Relaxed structures: MgS/MgS0.75Se0.0625Te0.1875 on MgS0.75Se0.0625Te0.1875(001)

Each layer is strained to the substrate's lattice, and an alloy is one quasirandom cell.

A superlattice of the two layers (Mg48S42SeTe5), relaxed in r2SCAN:
96
Lattice="8.2251 0 0 0 8.2251 0 0 0 33.6043" pbc="T T T"
Mg 0.005 8.217 0.619
Mg 0.043 4.121 0.692
Mg 4.107 0.156 0.779
Mg 4.08 3.958 0.847
S 2.015 0.027 2.072
S 6.209 0.027 2.052
S 2.019 4.086 2.149
S 6.211 4.086 2.075
Mg 2.053 6.189 3.42
Mg 6.174 6.175 3.391
Mg 2.016 2.036 3.481
Mg 6.211 2.05 3.45
S 4.121 2.051 4.762
S 8.218 2.051 4.844
S 4.121 6.175 4.752
S 8.218 6.175 4.771
Mg 0 4.132 6.141
Mg 4.113 4.116 6.11
Mg 4.116 8.222 6.118
Mg 8.223 8.206 6.15
S 2.065 4.117 7.478
S 6.161 4.117 7.476
S 2.065 8.221 7.478
S 6.161 8.221 7.476
Mg 2.057 2.055 8.827
Mg 6.167 2.053 8.816
Mg 2.06 6.17 8.833
Mg 6.165 6.173 8.822
S 4.119 2.047 10.173
S 8.218 2.047 10.173
S 4.119 6.178 10.172
S 8.218 6.178 10.171
Mg 4.134 4.115 11.499
Mg 8.201 4.114 11.507
Mg 4.12 8.222 11.534
Mg 8.216 8.223 11.541
S 2.06 4.118 12.796
S 6.162 4.119 12.884
S 2.06 8.218 12.882
S 6.163 8.218 12.908
Mg 2.073 2.097 14.161
Mg 6.149 2.063 14.241
Mg 2.06 6.124 14.189
Mg 6.161 6.161 14.27
S 0.034 2.097 15.51
S 4.073 2.103 15.582
S 0.035 6.12 15.574
S 4.073 6.125 15.591
Mg 0.163 0.024 16.801
Mg 3.939 0 16.861
Mg 0.011 4.072 16.97
Mg 4.096 4.116 17.033
S 2.024 0.035 18.38
Te 6.19 0.029 18.374
S 2.023 4.087 18.39
S 6.195 4.075 18.37
Mg 1.885 6.174 19.701
Mg 2.056 2.065 19.832
Mg 6.346 5.994 19.859
Mg 6.155 2.221 19.983
S 0.029 2.085 21.254
S 4.074 2.084 21.299
S 0.043 6.145 21.345
Te 4.075 6.155 21.332
Mg 8.223 0.054 22.652
Mg 0.026 4.063 22.692
Mg 4.113 0.186 22.847
Mg 4.102 3.938 22.884
S 1.998 0.09 24.119
S 6.225 0.086 24.121
S 2.004 4.033 24.126
S 6.229 4.025 24.124
Mg 1.958 6.164 25.326
Mg 6.276 6.169 25.355
Mg 2.031 2.081 25.592
Mg 6.195 2.054 25.629
S 0.024 2.083 26.98
S 4.087 2.099 26.978
Se 0.022 6.123 26.979
Te 4.099 6.132 26.987
Mg 0.161 0.069 28.335
Mg 3.938 0.176 28.473
Mg 0.004 4.011 28.489
Mg 4.111 3.941 28.63
S 2.005 4.032 29.941
S 6.22 4.022 29.945
S 1.999 0.078 29.953
Te 6.212 0.069 29.959
Mg 1.89 6.162 31.204
Mg 2.023 2.067 31.45
Mg 6.344 5.984 31.379
Mg 6.184 2.221 31.618
Te 4.068 6.139 32.842
S 0.037 2.091 32.918
S 4.066 2.088 32.886
S 0.052 6.133 32.855
